Relaxed structures: P63/mmc WSe2(0001) on Pnnm FeSe2(001)

6 cells of WSe2(0001) on 2 of FeSe2(001), with [1-100] along [010]; the film is strained by +0.5% and −3.6% in the plane and +1.1% along its normal. The learned potential PET-MAD placed the film on the substrate, for up to three pairs of terminations. DFT then relaxed up to 6 Å on each side of the interface, with the rest of the substrate held and the rest of the film rigid, and the same atoms of each slab alone.

The interface (26 Fe, 100 Se and 24 W atoms), relaxed in r2SCAN+rVV10:
150
Lattice="0 5.745 0 -9.5407 0 0 0 0 61.44" pbc="T T F"
Se -8.583 2.055 6.78
Se -3.813 2.055 6.78
Se -5.728 3.684 6.774
Se -0.958 3.684 6.774
Fe -4.77 5.743 7.069
Fe 0 5.743 7.069
Se -6.162 0.778 8.63
Se -1.391 0.778 8.63
Fe -7.154 2.871 8.562
Fe -2.384 2.871 8.562
Se -8.148 4.964 8.627
Se -3.377 4.964 8.627
Se -8.523 2.126 10.36
Se -3.752 2.126 10.36
Se -5.79 3.62 10.36
Se -1.019 3.62 10.36
Fe -9.537 5.744 10.375
Fe -4.767 5.744 10.375
Se -6.137 0.75 12.152
Se -1.367 0.75 12.152
Fe -7.156 2.873 12.152
Fe -2.385 2.873 12.152
Se -8.174 4.995 12.152
Se -3.403 4.995 12.152
Fe -4.77 0 13.938
Fe 0 0 13.938
Se -8.523 2.122 13.938
Se -3.752 2.122 13.938
Se -5.788 3.623 13.938
Se -1.018 3.623 13.938
Se -6.137 0.75 15.724
Se -1.367 0.75 15.724
Fe -7.156 2.873 15.724
Fe -2.385 2.873 15.724
Se -8.174 4.995 15.724
Se -3.403 4.995 15.724
Fe -4.77 0 17.51
Fe 0 0 17.51
Se -8.523 2.122 17.51
Se -3.752 2.122 17.51
Se -5.788 3.623 17.51
Se -1.018 3.623 17.51
Se -6.137 0.75 19.296
Se -1.367 0.75 19.296
Fe -7.156 2.873 19.296
Fe -2.385 2.873 19.296
Se -8.174 4.995 19.296
Se -3.403 4.995 19.296
Fe -4.77 0 21.082
Fe 0 0 21.082
Se -8.523 2.122 21.082
Se -3.752 2.122 21.082
Se -5.788 3.623 21.082
Se -1.018 3.623 21.082
Se -6.137 0.75 22.867
Se -1.367 0.75 22.867
Fe -7.156 2.873 22.867
Fe -2.385 2.873 22.867
Se -8.174 4.995 22.867
Se -3.403 4.995 22.867
Fe -9.537 0.001 24.631
Fe -4.772 0 24.625
Se -3.751 2.124 24.647
Se -1.016 3.62 24.648
Se -8.517 2.129 24.658
Se -5.794 3.619 24.657
Se -6.142 0.77 26.39
Se -1.367 0.776 26.378
Fe -2.383 2.871 26.431
Se -8.168 4.979 26.398
Se -3.396 4.969 26.369
Fe -7.153 2.876 26.464
Fe -0.004 0.02 27.983
Fe -4.76 5.729 27.965
Se -3.78 2.047 28.205
Se -5.716 3.652 28.248
Se -0.985 3.686 28.225
Se -8.584 2.112 28.267
Se -6.805 2.843 31.43
Se -0.438 2.844 31.443
Se -3.617 2.877 31.445
Se -8.392 5.72 31.403
Se -5.206 5.741 31.412
Se -2.03 5.74 31.412
W -8.387 1.875 33.113
W -5.21 1.892 33.111
W -2.032 1.887 33.114
W -6.8 4.751 33.095
W -3.618 4.77 33.109
W -0.441 4.756 33.1
Se -6.801 2.86 34.793
Se -3.62 2.868 34.797
Se -0.437 2.858 34.793
Se -8.387 5.718 34.783
Se -5.215 5.732 34.785
Se -2.025 5.731 34.792
Se -8.387 1.862 38.042
Se -5.207 1.862 38.042
Se -2.026 1.862 38.042
Se -6.797 4.734 38.042
Se -3.617 4.734 38.042
Se -0.436 4.734 38.042
W -6.797 2.834 39.727
W -3.617 2.834 39.727
W -0.436 2.834 39.727
W -8.387 5.707 39.727
W -5.207 5.707 39.727
W -2.027 5.707 39.727
Se -8.387 1.863 41.411
Se -5.207 1.863 41.411
Se -2.026 1.863 41.411
Se -6.797 4.735 41.411
Se -3.616 4.735 41.411
Se -0.436 4.735 41.411
Se -6.794 2.825 44.656
Se -3.614 2.825 44.656
Se -0.433 2.825 44.656
Se -8.384 5.697 44.656
Se -5.204 5.697 44.656
Se -2.023 5.697 44.656
W -8.384 1.853 46.34
W -5.204 1.853 46.34
W -2.024 1.853 46.34
W -6.794 4.725 46.34
W -3.614 4.725 46.34
W -0.434 4.725 46.34
Se -6.794 2.824 48.025
Se -3.613 2.824 48.025
Se -0.433 2.824 48.025
Se -8.384 5.697 48.025
Se -5.203 5.697 48.025
Se -2.023 5.697 48.025
Se -8.379 1.846 51.345
Se -5.199 1.846 51.345
Se -2.018 1.846 51.345
Se -6.789 4.719 51.345
Se -3.609 4.719 51.345
Se -0.428 4.719 51.345
W -6.789 2.821 53.025
W -3.609 2.821 53.025
W -0.428 2.821 53.025
W -8.379 5.693 53.025
W -5.199 5.693 53.025
W -2.018 5.693 53.025
Se -8.376 1.85 54.708
Se -5.196 1.85 54.708
Se -2.015 1.85 54.708
Se -6.786 4.722 54.708
Se -3.606 4.722 54.708
Se -0.425 4.722 54.708

The strained slab of P63/mmc WSe2(0001) alone (48 Se and 24 W atoms), relaxed in r2SCAN+rVV10:
72
Lattice="0 5.745 0 -9.5407 0 0 0 0 38.4" pbc="T T F"
Se -6.795 2.856 7.52
Se -3.615 2.856 7.52
Se -0.434 2.856 7.52
Se -8.385 5.728 7.519
Se -5.205 5.729 7.519
Se -2.025 5.729 7.52
W -8.387 1.885 9.204
W -5.207 1.885 9.204
W -2.026 1.885 9.204
W -6.797 4.758 9.204
W -3.617 4.758 9.204
W -0.436 4.758 9.204
Se -6.797 2.858 10.885
Se -3.616 2.859 10.885
Se -0.435 2.858 10.885
Se -8.386 5.731 10.885
Se -5.207 5.731 10.885
Se -2.026 5.731 10.885
Se -8.39 1.857 14.215
Se -5.21 1.857 14.215
Se -2.03 1.857 14.215
Se -6.8 4.729 14.215
Se -3.62 4.729 14.215
Se -0.44 4.729 14.215
W -6.8 2.829 15.899
W -3.62 2.829 15.899
W -0.44 2.829 15.899
W -8.39 5.701 15.899
W -5.21 5.701 15.899
W -2.03 5.701 15.899
Se -8.39 1.857 17.583
Se -5.21 1.857 17.583
Se -2.03 1.857 17.583
Se -6.8 4.73 17.583
Se -3.62 4.73 17.583
Se -0.44 4.73 17.583
Se -6.797 2.82 20.828
Se -3.617 2.82 20.828
Se -0.437 2.82 20.828
Se -8.387 5.692 20.828
Se -5.207 5.692 20.828
Se -2.027 5.692 20.828
W -8.387 1.847 22.513
W -5.207 1.847 22.513
W -2.027 1.847 22.513
W -6.797 4.72 22.513
W -3.617 4.72 22.513
W -0.437 4.72 22.513
Se -6.797 2.819 24.197
Se -3.617 2.819 24.197
Se -0.436 2.819 24.197
Se -8.387 5.691 24.197
Se -5.207 5.691 24.197
Se -2.026 5.691 24.197
Se -8.382 1.841 27.517
Se -5.202 1.841 27.517
Se -2.022 1.841 27.517
Se -6.792 4.714 27.517
Se -3.612 4.714 27.517
Se -0.432 4.714 27.517
W -6.792 2.816 29.197
W -3.612 2.816 29.197
W -0.432 2.816 29.197
W -8.382 5.688 29.197
W -5.202 5.688 29.197
W -2.022 5.688 29.197
Se -8.379 1.845 30.88
Se -5.199 1.845 30.88
Se -2.019 1.845 30.88
Se -6.789 4.717 30.88
Se -3.609 4.717 30.88
Se -0.429 4.717 30.88
